Relaxed structures from a DFT study of S substituting for Al at the Σ3 (111)[1-10] symmetric tilt grain boundary in CsCl-type RhAl

They can include metastable forms and reference structures, such as a clean host or a free molecule. Learned potentials proposed many of the starting structures, and made any amorphous part.

A slab (Al55Rh56S), relaxed in r2SCAN with the first 20 atoms held:
112
Lattice="8.4246 0 0 4.2123 7.2959 0 0 0 36.31" pbc="T T F"
Rh 4.208 2.438 16.63
Rh 8.42 2.438 16.63
Rh 6.314 6.086 16.63
Rh 10.526 6.086 16.63
Al 4.208 0.006 17.323
Al 8.421 0.006 17.323
Al 6.314 3.654 17.323
Al 10.527 3.654 17.323
Rh 2.102 1.222 18.542
Rh 6.314 1.222 18.542
Rh 4.208 4.87 18.542
Rh 8.42 4.87 18.542
Al 4.208 0.006 19.759
Al 8.421 0.006 19.759
Al 6.314 3.654 19.759
Al 10.527 3.654 19.759
Rh 4.208 2.438 20.448
Rh 8.42 2.438 20.448
Rh 6.314 6.086 20.448
Rh 10.526 6.086 20.448
S 8.423 0.006 6.025
Rh 4.21 2.441 6.474
Rh 8.423 2.207 6.554
Rh 6.118 6.203 6.555
Rh 10.729 6.203 6.555
Al 6.344 3.67 7.119
Al 10.501 3.67 7.119
Al 8.423 7.273 7.12
Rh 8.422 4.872 8.022
Rh 2.119 1.232 8.126
Rh 6.303 1.232 8.126
Rh 4.211 4.854 8.126
Al 4.21 2.439 8.861
Al 8.423 2.432 8.921
Al 6.31 6.09 8.922
Al 10.534 6.09 8.921
Rh 4.21 0.002 9.8
Rh 8.422 0.007 9.818
Rh 6.321 3.657 9.801
Rh 10.524 3.657 9.801
Al 2.101 1.22 10.597
Al 6.319 1.22 10.597
Al 4.21 4.874 10.597
Al 8.422 4.87 10.568
Rh 4.21 2.439 11.498
Rh 8.422 2.45 11.51
Rh 6.325 6.081 11.51
Rh 10.519 6.081 11.51
Al 4.209 0.007 12.32
Al 8.422 0.006 12.299
Al 6.315 3.654 12.321
Al 10.529 3.654 12.321
Rh 2.103 1.223 13.203
Rh 6.316 1.223 13.203
Rh 4.209 4.872 13.203
Rh 8.421 4.871 13.205
Al 4.209 2.438 14.071
Al 8.421 2.439 14.075
Al 6.316 6.086 14.075
Al 10.526 6.086 14.075
Rh 4.209 0.008 14.88
Rh 8.421 0.006 14.875
Rh 6.314 3.654 14.88
Rh 10.528 3.654 14.88
Al 2.102 1.222 15.834
Al 6.314 1.222 15.834
Al 4.208 4.87 15.835
Al 8.421 4.87 15.831
Al 2.102 1.222 21.247
Al 6.314 1.222 21.247
Al 4.208 4.87 21.247
Al 8.42 4.87 21.247
Rh 4.208 0.006 22.202
Rh 8.42 0.006 22.202
Rh 6.314 3.654 22.202
Rh 10.526 3.654 22.202
Al 4.208 2.438 23.013
Al 8.42 2.438 23.013
Al 6.314 6.086 23.013
Al 10.526 6.086 23.013
Rh 2.102 1.222 23.878
Rh 6.314 1.222 23.878
Rh 4.208 4.87 23.878
Rh 8.42 4.87 23.878
Al 4.208 0.006 24.753
Al 8.42 0.006 24.753
Al 6.314 3.654 24.753
Al 10.526 3.654 24.753
Rh 4.208 2.439 25.588
Rh 8.42 2.439 25.588
Rh 6.314 6.087 25.588
Rh 10.527 6.087 25.588
Al 2.102 1.223 26.475
Al 6.314 1.223 26.475
Al 4.208 4.871 26.475
Al 8.42 4.871 26.476
Rh 4.208 0.008 27.26
Rh 8.42 0.008 27.26
Rh 6.314 3.656 27.26
Rh 10.526 3.656 27.26
Al 4.208 2.44 28.316
Al 8.42 2.44 28.316
Al 6.314 6.088 28.316
Al 10.526 6.088 28.316
Rh 2.102 1.224 28.96
Rh 6.314 1.224 28.96
Rh 4.208 4.872 28.96
Rh 8.42 4.872 28.96
Al 4.208 0.007 29.818
Al 8.42 0.007 29.818
Al 6.314 3.655 29.818
Al 10.526 3.655 29.818
